Relaxed structures from a DFT study of these cases:
- N on O's site near the interface of amorphous HfO2 on amorphous InGa3Zn2O8
- N on O's site with added H near the interface of amorphous HfO2 on amorphous InGa3Zn2O8

They can include metastable forms and reference structures, such as a clean host or a free molecule. Learned potentials proposed many of the starting structures, and made any amorphous part.

A periodic cell (Ga30Hf40In10NO159Zn20, charge -1), relaxed in r2SCAN:
260
Lattice="11 0 0 0 11 0 0 0 25.96" pbc="T T T"
O 6.293 8.376 0.007
Ga 0.875 4.829 0.189
O 0.648 1.329 0.387
Ga 1.822 9.35 0.563
O 4.528 5.727 0.723
O 4.3 10.974 0.658
O 0.5 8.083 0.832
O 10.289 5.824 0.936
O 3.46 8.449 0.902
Zn 4.791 1.876 0.987
In 9.76 2.429 1.103
O 7.712 9.959 1.306
Zn 7.306 0.846 1.714
O 1.848 5.499 1.66
O 7.18 5.846 1.709
Zn 7.081 7.966 1.796
In 9.799 9.798 1.823
O 1.067 10.368 1.946
Ga 1.423 1.288 2.148
O 3.172 2.023 2.15
O 6.25 2.597 2.141
Zn 5.74 4.543 2.109
Ga 4.512 9.764 2.099
Ga 0.537 6.768 2.257
O 9.021 7.764 2.321
O 0.604 3.032 2.389
O 9.357 0.853 2.471
O 8.912 3.727 2.542
Ga 8.903 5.617 2.525
In 3.492 6.742 2.472
Zn 2.648 3.818 2.728
O 5.24 8.067 2.858
O 5.793 0.039 2.974
O 1.755 7.855 3.109
O 4.259 4.886 3.373
O 10.602 5.812 3.545
O 3.366 10.175 3.487
Zn 7.61 2.83 3.641
Zn 4.098 1.018 3.699
Ga 1.528 9.652 3.735
Ga 0.162 4.077 3.889
O 10.313 9.629 3.951
O 1.201 0.761 4.079
O 8.197 6.042 4.289
In 10.118 0.785 4.524
In 9.092 7.939 4.493
Ga 6.772 10.634 4.463
O 1.889 4.319 4.551
Ga 5.467 7.866 4.72
O 7.129 8.867 4.657
O 8.041 0.972 4.918
O 3.487 6.878 4.88
O 10.218 2.98 5.023
O 3.704 2.152 5.125
O 6.641 3.549 5.086
Ga 3.482 5.025 5.175
Ga 7.24 5.177 5.551
O 1.57 9.206 5.551
O 5.918 6.417 5.72
O 5.899 0.226 5.962
In 2.01 1.269 6.025
Ga 2.793 8.029 6.138
Zn 5.096 2.889 6.157
O 4.619 8.67 6.324
O 10.781 0.311 6.548
O 9.734 7.905 6.467
Zn 0.038 9.322 6.712
Ga 7.47 1.089 6.761
Ga 10.443 3.388 6.803
O 4.097 4.521 6.855
Ga 4.712 10.404 7.098
O 1.068 2.683 7.29
O 10.534 5.148 7.277
O 7.942 5.173 7.281
N 3.045 0.08 7.365
Zn 5.656 7.226 7.415
O 6.316 2.304 7.564
O 9.092 2.3 7.574
Ga 9.121 6.606 7.619
O 2.049 7.426 7.716
O 8.311 10.741 7.792
Ga 9.939 0.589 8.217
Zn 0.944 5.869 8.249
O 7.406 7.623 8.246
O 5.783 10.352 8.61
In 7.687 3.581 8.67
O 0.364 9.853 8.686
Ga 4.204 4.661 8.785
Ga 2.23 10.391 8.843
O 4.549 6.651 8.894
Ga 7.435 9.404 8.855
Zn 1.771 2.591 9.007
Zn 5.425 1.485 9.135
O 3.765 2.872 9.172
O 10.195 6.892 9.206
Ga 2.843 7.402 9.459
O 6.016 4.609 9.608
O 2.369 5.472 9.599
O 3.413 9.174 9.658
O 1.937 0.766 10.029
Ga 10.713 8.689 10.008
O 9.892 1.007 10.054
O 7.151 2.028 10.074
O 8.936 9.319 10.138
In 6.327 6.635 10.191
O 8.86 4.15 10.443
O 6.421 8.812 10.506
O 1.299 7.81 10.611
O 1.095 3.158 10.733
Ga 9.555 5.864 10.669
Ga 4.857 9.873 10.673
O 4.854 0.698 10.786
Ga 8.28 0.918 11.006
Zn 0.465 0.426 11.152
In 3.321 1.984 11.204
O 8.15 6.842 11.204
Ga 1.828 4.801 11.381
Zn 7.18 3.458 11.518
O 3.518 4.018 11.701
O 10.97 5.331 11.696
Ga 7.952 8.789 11.694
O 5.075 6.683 11.877
O 0.07 9.6 11.877
In 10.252 3.133 11.991
O 7.697 10.668 12.223
O 4.546 9.391 12.414
O 8.32 2.099 12.497
Ga 4.715 5.06 12.521
Ga 1.128 8.043 12.495
O 10.968 1.293 12.837
O 2.108 6.329 12.827
O 2.827 0.956 12.951
O 6.222 4.118 12.967
Zn 5.693 8.055 13.196
O 1.286 3.725 13.333
O 10.592 7.41 13.429
O 7.596 8.239 13.395
Zn 10.353 10.401 13.473
Zn 3.457 10.228 13.637
O 9.71 4.183 13.807
Hf 0.248 5.515 13.864
Hf 7.408 0.8 14.075
Hf 1.551 1.95 14.092
O 2.108 8.625 14.064
O 4.292 5.237 14.376
Zn 8.925 7.452 14.539
O 5.722 2.017 14.698
Hf 3.173 6.92 14.701
O 8.907 10.668 14.743
Hf 5.736 4.011 15.03
O 4.917 7.935 14.978
O 0.512 10.772 15.063
O 8.464 2.129 15.334
O 6.116 10.61 15.275
O 1.659 5.667 15.365
O 3.027 2.442 15.505
O 3.298 10.574 15.54
O 7.326 5.057 15.584
O 10.07 5.945 15.617
O 0.4 2.177 15.766
Hf 9.132 4.08 15.798
Hf 9.933 0.839 16.106
Hf 4.598 0.987 16.108
Hf 1.568 9.454 16.149
O 7.947 7.873 16.164
Hf 6.162 8.856 16.422
O 2.697 7.663 16.604
O 10.99 8.105 16.71
O 5.409 3.927 17.021
O 10.957 4.111 17.054
Hf 0.683 6.202 17.075
Hf 1.825 2.98 17.151
O 10.105 10.377 17.507
O 5.944 1.195 17.611
O 5.474 7.174 17.552
O 8.437 4.264 17.715
Hf 9.132 8.486 17.744
Hf 6.847 5.619 17.793
O 9.513 1.827 17.886
O 3.492 1.867 17.896
O 4.939 9.698 17.93
O 7.488 9.689 17.904
O 2.143 10.089 17.898
O 2.183 4.818 18.013
Hf 3.683 8.07 18.432
O 1.037 1.771 18.567
O 8.235 6.836 18.683
Hf 5.277 2.833 18.796
Hf 10.051 3.64 18.895
O 10.751 5.758 18.904
O 1.654 7.507 18.989
Hf 6.405 10.928 19.216
Hf 10.071 0.413 19.255
Hf 2.672 0.49 19.32
O 6.068 4.764 19.409
O 10.135 8.428 19.547
O 3.834 6.447 19.675
O 6.918 2.087 19.79
Hf 1.781 5.613 19.919
O 4.628 0.919 19.991
O 3.254 9.411 20.094
O 8.361 10.799 20.121
O 0.772 10.78 20.187
O 0.726 3.893 20.321
O 8.852 4.519 20.262
O 4.188 3.429 20.43
Hf 9.463 6.492 20.444
O 9.849 2.078 20.465
Hf 0.969 8.761 20.515
O 6.138 9.734 20.93
O 2.363 1.599 21.134
Hf 4.745 5.31 21.174
Hf 7.622 3.236 21.283
O 0.41 6.78 21.269
O 8.053 7.675 21.313
Hf 0.555 2.282 21.529
O 2.659 5.573 21.744
Hf 8.101 9.618 21.807
Hf 4.37 9.033 21.865
O 10.267 9.454 21.933
Hf 4.213 1.998 22
O 6.646 4.887 21.971
O 5.296 7.167 22.01
O 2.285 8.425 22.15
O 6.233 2.124 22.497
O 9.142 5.708 22.474
O 4.229 10.951 22.52
O 8.711 2.795 22.935
O 4.251 3.961 22.901
Hf 7.239 6.662 22.946
O 0.48 3.463 23.123
Hf 1.636 6.746 23.077
O 0.429 0.92 23.23
O 7.192 8.697 23.483
O 8.668 10.752 23.482
Hf 10.662 10.136 23.74
Hf 9.663 4.366 23.867
O 3.175 1.7 24.016
O 0.335 8.19 23.966
O 4.282 8.91 24.013
Hf 7.115 2.189 24.403
O 3.109 6.349 24.401
O 0.315 5.776 24.505
O 5.8 5.952 24.456
Hf 3.93 10.847 24.561
O 6.079 0.3 24.683
Hf 1.276 2.16 24.667
O 8.469 6.59 24.735
Hf 4.151 4.47 24.79
O 8.023 3.937 25.035
O 1.928 10.284 24.956
Hf 7.499 9.942 25.146
O 5.432 2.988 25.397
Hf 10.193 7.343 25.394
Hf 4.638 7.443 25.363
O 10.676 3.482 25.521
O 2.334 3.811 25.456
O 9.601 9.405 25.491
Zn 7.202 5.483 25.811
O 8.225 1.285 25.877

A periodic cell (Ga30Hf40In10NO159Zn20, charge +1), relaxed in r2SCAN:
260
Lattice="11 0 0 0 11 0 0 0 25.96" pbc="T T T"
O 6.26 8.414 0.019
Ga 0.881 4.83 0.169
O 0.672 1.328 0.408
Ga 1.823 9.388 0.566
O 4.313 0.02 0.681
O 4.533 5.742 0.746
O 10.29 5.841 0.946
O 0.444 8.162 0.865
O 3.454 8.472 0.897
Zn 4.82 1.903 1.042
In 9.791 2.396 1.084
O 7.755 9.951 1.304
O 1.85 5.549 1.634
Zn 7.324 0.822 1.702
O 7.201 5.822 1.695
Zn 7.095 7.988 1.769
In 9.846 9.787 1.811
O 1.123 10.384 1.994
Ga 1.474 1.3 2.135
O 6.324 2.659 2.127
Zn 5.698 4.585 2.07
Ga 4.543 9.782 2.079
Ga 0.541 6.802 2.241
O 3.231 2.046 2.281
O 0.685 3.099 2.322
O 9.018 7.756 2.34
In 3.497 6.801 2.445
O 9.393 0.848 2.493
Ga 8.906 5.677 2.49
O 9.102 3.748 2.69
Zn 2.622 3.902 2.654
O 5.27 8.071 2.833
O 5.822 0.063 3
O 1.76 7.86 3.117
O 4.218 4.945 3.387
O 3.41 10.132 3.497
Zn 7.618 2.809 3.609
O 10.636 5.872 3.573
Ga 10.92 4.06 3.708
Zn 4.077 0.942 3.804
Ga 1.596 9.629 3.769
O 1.199 0.886 4.038
O 10.388 9.591 3.986
O 8.217 5.997 4.29
In 10.134 0.701 4.546
In 9.128 7.89 4.487
Ga 6.809 10.609 4.471
O 1.926 4.184 4.615
O 7.189 8.841 4.622
Ga 5.533 7.835 4.671
O 8.059 0.964 4.927
O 3.417 6.986 4.954
O 10.423 2.917 5.072
O 6.665 3.472 5.106
Ga 3.492 5.176 5.18
O 3.767 1.75 5.483
In 1.803 2.257 5.525
Ga 7.238 5.127 5.522
O 5.842 6.293 5.62
O 1.677 9.356 5.624
O 5.935 0.184 6
Zn 5.088 2.927 6.175
Ga 2.876 8.168 6.31
O 4.838 8.615 6.262
O 9.728 7.88 6.463
O 10.746 0.313 6.585
Zn 10.984 9.33 6.563
Ga 7.471 1.127 6.762
Ga 10.313 3.419 6.849
O 4.015 4.485 6.833
Ga 4.942 10.241 7.169
O 0.976 2.771 7.34
O 7.867 5.189 7.28
O 10.425 5.157 7.328
Zn 5.721 7.083 7.359
O 6.286 2.303 7.587
O 9.009 2.299 7.566
Ga 9.081 6.621 7.645
O 1.987 7.307 7.695
O 8.265 10.716 7.772
N 3.255 9.752 7.888
Ga 9.865 0.549 8.217
O 7.407 7.617 8.235
Zn 0.887 5.819 8.258
O 0.137 9.795 8.645
In 7.636 3.606 8.699
O 5.859 10.404 8.737
Ga 1.821 10.476 8.709
Ga 4.153 4.658 8.777
O 4.518 6.659 8.842
Ga 7.48 9.376 8.895
Zn 1.719 2.74 9.018
O 3.712 2.856 9.131
Zn 5.421 1.591 9.194
O 10.18 6.896 9.257
O 3.46 9.229 9.344
Ga 2.8 7.344 9.393
O 5.945 4.615 9.57
O 2.34 5.419 9.604
O 1.827 0.798 9.876
O 9.845 0.996 10.039
O 7.125 2.063 10.119
Ga 10.669 8.645 10.063
In 6.274 6.613 10.209
O 8.904 9.31 10.193
O 8.837 4.143 10.446
O 6.392 8.764 10.51
O 1.4 7.91 10.577
Ga 4.91 9.936 10.598
Ga 9.518 5.851 10.707
O 4.759 0.738 10.76
O 1.135 3.115 10.795
Ga 8.251 0.917 11.023
Zn 0.426 0.447 11.15
In 3.226 2.003 11.198
O 8.101 6.824 11.214
Ga 1.831 4.797 11.447
Zn 7.215 3.463 11.584
O 3.526 4.01 11.703
O 10.957 5.304 11.688
Ga 7.899 8.779 11.727
O 0.066 9.586 11.848
O 5.008 6.66 11.863
In 10.243 3.132 12.048
O 4.37 9.326 12.24
O 7.584 10.673 12.205
O 8.328 2.08 12.514
Ga 1.139 8.031 12.49
Ga 4.713 5.043 12.552
O 10.934 1.272 12.824
O 2.082 6.31 12.813
O 2.725 0.902 12.88
O 6.237 4.141 12.993
Zn 5.599 8.082 13.134
O 1.247 3.703 13.347
O 10.557 7.402 13.378
O 7.514 8.231 13.41
Zn 10.36 10.379 13.477
Zn 3.419 10.202 13.579
O 9.669 4.203 13.814
Hf 0.22 5.518 13.88
Hf 7.382 0.8 14.09
Hf 1.527 1.911 14.115
O 2.084 8.605 14.052
O 4.283 5.229 14.395
Zn 8.881 7.424 14.525
O 5.694 2.02 14.708
Hf 3.163 6.915 14.713
O 8.902 10.667 14.719
O 4.889 7.959 14.935
O 0.527 10.813 15.043
Hf 5.741 4.013 15.06
O 8.431 2.129 15.343
O 6.1 10.606 15.251
O 1.641 5.665 15.365
O 2.993 2.405 15.493
O 3.287 10.56 15.48
O 7.332 5.056 15.607
O 10.059 5.947 15.618
O 0.344 2.215 15.751
Hf 9.135 4.068 15.828
Hf 9.912 0.846 16.101
Hf 4.581 0.963 16.11
Hf 1.557 9.464 16.146
O 7.945 7.862 16.161
Hf 6.16 8.851 16.4
O 2.691 7.671 16.596
O 10.987 8.111 16.696
O 5.394 3.954 17.035
O 10.955 4.127 17.07
Hf 0.681 6.212 17.085
Hf 1.813 2.99 17.15
O 5.47 7.185 17.531
O 10.117 10.381 17.489
O 5.945 1.21 17.596
O 8.438 4.272 17.737
Hf 9.129 8.492 17.737
Hf 6.852 5.632 17.801
O 9.509 1.837 17.877
O 3.489 1.874 17.886
O 4.929 9.72 17.883
O 7.484 9.7 17.872
O 2.148 10.107 17.877
O 2.186 4.822 18.012
Hf 3.686 8.081 18.424
O 1.034 1.783 18.561
O 8.237 6.849 18.69
Hf 5.275 2.841 18.793
Hf 10.056 3.648 18.912
O 10.755 5.765 18.916
O 1.657 7.512 18.979
Hf 10.076 0.42 19.241
Hf 6.41 10.939 19.191
Hf 2.68 0.496 19.313
O 6.081 4.769 19.421
O 10.139 8.434 19.537
O 3.844 6.46 19.668
O 6.918 2.095 19.788
Hf 1.789 5.618 19.919
O 4.634 0.929 19.98
O 3.262 9.424 20.079
O 8.361 10.801 20.097
O 0.777 10.788 20.178
O 0.739 3.896 20.33
O 8.871 4.53 20.295
O 4.189 3.44 20.429
O 9.863 2.078 20.455
Hf 9.468 6.507 20.452
Hf 0.969 8.769 20.504
O 6.135 9.735 20.895
O 2.377 1.588 21.132
Hf 4.754 5.324 21.166
Hf 7.61 3.251 21.277
O 0.414 6.789 21.274
O 8.053 7.683 21.32
Hf 0.572 2.272 21.516
O 2.671 5.588 21.743
Hf 8.086 9.631 21.784
Hf 4.378 9.046 21.856
O 10.259 9.453 21.918
Hf 4.225 2.005 21.989
O 6.649 4.905 21.981
O 5.29 7.178 22.015
O 2.293 8.437 22.138
O 6.238 2.142 22.514
O 9.145 5.738 22.524
O 4.265 10.962 22.526
O 8.723 2.783 22.916
O 4.254 3.966 22.899
Hf 7.233 6.683 22.951
O 0.52 3.449 23.124
Hf 1.646 6.763 23.067
O 0.435 0.921 23.23
O 7.133 8.732 23.453
O 8.659 10.757 23.467
Hf 10.652 10.143 23.714
Hf 9.701 4.329 23.825
O 3.198 1.713 24.012
O 0.361 8.21 23.975
O 4.265 8.922 24.015
Hf 7.121 2.213 24.409
O 3.1 6.341 24.417
O 0.313 5.782 24.507
O 5.791 5.962 24.464
Hf 3.963 10.865 24.563
O 6.109 0.32 24.715
Hf 1.304 2.141 24.662
Hf 4.153 4.468 24.778
O 8.421 6.736 24.775
O 8.049 3.976 25.002
O 1.957 10.335 24.976
Hf 7.508 9.921 25.12
Hf 4.626 7.454 25.345
O 5.445 3.007 25.423
Hf 10.196 7.357 25.376
O 10.685 3.477 25.517
O 2.347 3.797 25.484
O 9.607 9.431 25.47
Zn 7.221 5.509 25.783
O 8.246 1.34 25.909

A periodic cell (Ga30Hf40In10NO159Zn20, charge +1), relaxed in r2SCAN:
260
Lattice="11 0 0 0 11 0 0 0 25.96" pbc="T T T"
O 6.313 8.377 0.013
Ga 0.864 4.846 0.2
O 0.579 1.294 0.335
Ga 1.814 9.336 0.574
O 4.314 10.977 0.637
O 4.509 5.734 0.751
O 0.521 8.049 0.838
O 3.454 8.448 0.926
Zn 4.77 1.886 0.972
O 10.278 5.835 0.963
In 9.704 2.432 1.073
O 7.676 9.956 1.332
Zn 7.256 0.844 1.713
O 1.823 5.498 1.701
O 7.158 5.838 1.716
Zn 7.087 7.954 1.768
In 9.788 9.818 1.819
O 1.013 10.374 1.931
Ga 1.375 1.274 2.095
O 3.124 2.012 2.099
Zn 5.708 4.531 2.143
Ga 4.483 9.76 2.079
O 6.267 2.586 2.15
O 0.536 2.997 2.336
Ga 0.524 6.772 2.287
O 8.995 7.774 2.321
O 9.293 0.865 2.482
Ga 8.875 5.655 2.541
In 3.478 6.71 2.54
O 8.952 3.76 2.582
Zn 2.557 3.797 2.662
O 5.24 8.053 2.85
O 5.767 0.048 2.951
O 1.724 7.909 3.127
O 4.187 4.779 3.362
O 3.307 10.244 3.408
O 10.576 5.826 3.586
Zn 4.053 1.049 3.65
Zn 7.656 2.845 3.68
Ga 1.489 9.713 3.749
Ga 0.022 4.019 3.837
O 10.305 9.639 3.94
O 1.165 0.779 4.092
O 8.117 6.113 4.294
Ga 6.773 10.708 4.436
In 10.078 0.774 4.543
O 1.763 4.043 4.54
In 9.128 7.944 4.517
O 7.201 8.957 4.641
Ga 5.615 7.94 4.666
O 3.164 6.612 4.829
O 8.007 1.034 4.945
O 10.091 2.962 5.025
O 6.592 3.655 5.012
O 3.695 2.17 5.109
Ga 3.318 4.822 5.155
Ga 7.168 5.262 5.594
O 1.562 9.296 5.582
O 5.875 6.552 5.801
O 4.352 8.734 5.823
O 5.84 0.292 5.901
In 1.975 1.349 6.014
Ga 2.647 7.897 5.979
Zn 5.143 2.941 6.054
O 9.711 7.894 6.507
O 10.685 0.273 6.564
Ga 7.404 1.103 6.795
Ga 10.308 3.396 6.801
O 4.048 4.47 6.819
Zn 0.028 9.301 6.758
Ga 4.646 10.249 6.831
O 7.975 5.036 7.245
O 10.545 5.146 7.242
O 0.912 2.608 7.322
N 3.218 0.285 7.445
Zn 5.635 7.51 7.447
O 6.178 2.263 7.588
O 8.969 2.293 7.596
Ga 9.132 6.516 7.632
O 2.004 7.452 7.661
O 8.195 10.79 7.896
O 5.78 9.412 7.993
Ga 9.874 0.628 8.22
Zn 0.906 5.898 8.27
O 7.526 7.409 8.342
Zn 4.573 1.471 8.428
In 7.514 3.547 8.743
Ga 4.127 4.767 8.722
O 0.444 9.882 8.684
O 4.511 6.722 8.846
Ga 7.502 9.255 8.761
Ga 2.257 10.481 8.859
Zn 1.561 2.681 9.066
O 3.554 2.999 9.12
O 10.23 6.859 9.22
Ga 2.82 7.455 9.393
O 5.88 4.642 9.563
O 2.352 5.521 9.576
O 3.397 9.226 9.642
O 1.973 0.869 10.045
Ga 10.754 8.701 9.986
O 9.904 1.011 10.057
In 6.327 6.632 10.132
O 8.976 9.297 10.083
O 4.868 0.647 10.198
O 7.085 2.088 10.231
O 6.44 8.886 10.419
O 8.749 4.193 10.498
O 1.33 7.846 10.592
Ga 4.861 9.868 10.631
O 0.938 3.291 10.729
Ga 9.514 5.881 10.683
Ga 8.276 0.933 10.976
In 3.561 2.032 11.082
Zn 0.507 0.478 11.171
O 8.12 6.889 11.231
Ga 1.8 4.88 11.372
Ga 7.958 8.838 11.632
Zn 7.256 3.466 11.693
O 3.479 4.051 11.676
O 10.941 5.443 11.717
O 0.08 9.637 11.837
O 5.146 6.679 11.875
In 10.301 3.116 12.079
O 7.676 10.685 12.189
O 4.642 9.533 12.403
O 8.438 2.05 12.533
Ga 4.745 5.042 12.502
Ga 1.141 8.09 12.47
O 2.082 6.373 12.792
O 3.097 1.123 12.873
O 0.174 1.295 12.922
O 6.045 3.875 13.045
Zn 5.697 8.075 13.16
O 1.244 3.796 13.341
O 7.607 8.271 13.351
Zn 10.379 10.435 13.449
O 10.626 7.512 13.483
Zn 3.442 10.299 13.592
O 9.616 4.253 13.751
Hf 0.185 5.561 13.85
O 2.18 8.691 13.985
Hf 7.443 0.822 14.079
Hf 1.831 2.096 14.079
O 4.238 5.287 14.304
Zn 9.009 7.639 14.548
Hf 3.145 6.936 14.651
O 8.885 10.673 14.723
O 5.767 1.882 14.888
O 4.921 7.922 14.924
O 0.324 10.511 15.128
Hf 5.333 3.828 15.164
O 6.17 10.481 15.234
O 8.573 2.129 15.305
O 1.613 5.728 15.314
O 3.077 10.831 15.413
O 3.227 2.861 15.455
O 7.058 4.92 15.607
O 9.996 5.94 15.601
Hf 8.912 4.146 15.707
O 0.725 1.934 15.773
Hf 10.006 0.83 16.079
O 8.009 7.885 16.146
Hf 1.566 9.421 16.156
Hf 4.75 0.634 16.257
Hf 6.175 8.748 16.378
O 2.708 7.673 16.567
O 10.97 8.074 16.774
O 10.958 4.025 16.943
Hf 0.609 6.143 17.027
Hf 1.904 2.975 17.151
O 5.298 3.97 17.173
O 4.761 9.794 17.503
O 9.975 10.382 17.531
O 5.469 7.191 17.594
O 6.064 1.175 17.701
O 8.428 4.279 17.683
O 3.53 1.772 17.843
Hf 6.786 5.556 17.825
Hf 9.098 8.48 17.801
O 9.588 1.834 17.859
O 2.119 10.074 17.904
O 2.148 4.834 17.98
O 7.361 9.585 18.013
Hf 3.658 8.093 18.4
O 1.087 1.773 18.61
O 8.203 6.803 18.692
Hf 10.077 3.637 18.832
Hf 5.282 2.785 18.854
O 10.748 5.742 18.872
O 1.683 7.536 19.028
Hf 10.16 0.45 19.24
Hf 2.7 0.476 19.324
Hf 6.548 10.993 19.333
O 6.115 4.707 19.494
O 3.845 6.411 19.638
O 10.116 8.393 19.585
O 6.972 2.078 19.855
Hf 1.793 5.625 19.896
O 4.672 0.925 20.001
O 3.435 9.417 20.032
O 8.867 4.493 20.221
O 0.822 10.739 20.181
O 8.459 10.804 20.152
O 0.746 3.912 20.302
O 4.165 3.423 20.442
Hf 9.45 6.456 20.432
O 9.886 2.09 20.458
Hf 0.922 8.74 20.54
O 6.215 9.776 20.997
O 2.373 1.584 21.135
Hf 4.743 5.309 21.18
Hf 7.644 3.285 21.305
O 0.402 6.751 21.28
O 8.083 7.669 21.34
Hf 0.578 2.324 21.519
O 2.678 5.594 21.733
Hf 8.175 9.608 21.838
Hf 4.413 9.039 21.857
Hf 4.2 2 22.023
O 6.628 4.89 22.023
O 5.319 7.173 22.001
O 10.318 9.453 21.972
O 2.31 8.424 22.11
O 9.119 5.657 22.445
O 6.215 2.149 22.514
O 4.221 10.95 22.52
O 4.226 3.971 22.914
Hf 7.248 6.657 22.95
O 8.688 2.81 22.973
O 0.464 3.486 23.131
Hf 1.643 6.758 23.073
O 0.451 0.934 23.222
O 7.255 8.687 23.517
O 8.711 10.756 23.513
Hf 10.714 10.155 23.782
Hf 9.642 4.385 23.904
O 3.166 1.704 24.029
O 0.354 8.194 23.987
O 4.301 8.902 24.02
Hf 7.089 2.184 24.397
O 3.113 6.358 24.409
O 0.322 5.785 24.518
O 5.801 5.957 24.483
Hf 3.915 10.838 24.553
O 6.075 0.296 24.656
Hf 1.259 2.186 24.658
O 8.508 6.487 24.725
Hf 4.136 4.479 24.805
O 1.916 10.261 24.959
O 8.047 3.871 25.134
Hf 7.509 9.964 25.138
O 5.424 2.997 25.404
Hf 10.196 7.342 25.403
Hf 4.631 7.442 25.384
O 10.678 3.495 25.535
O 2.328 3.821 25.488
O 9.607 9.4 25.532
Zn 7.188 5.439 25.818
O 8.181 1.222 25.898
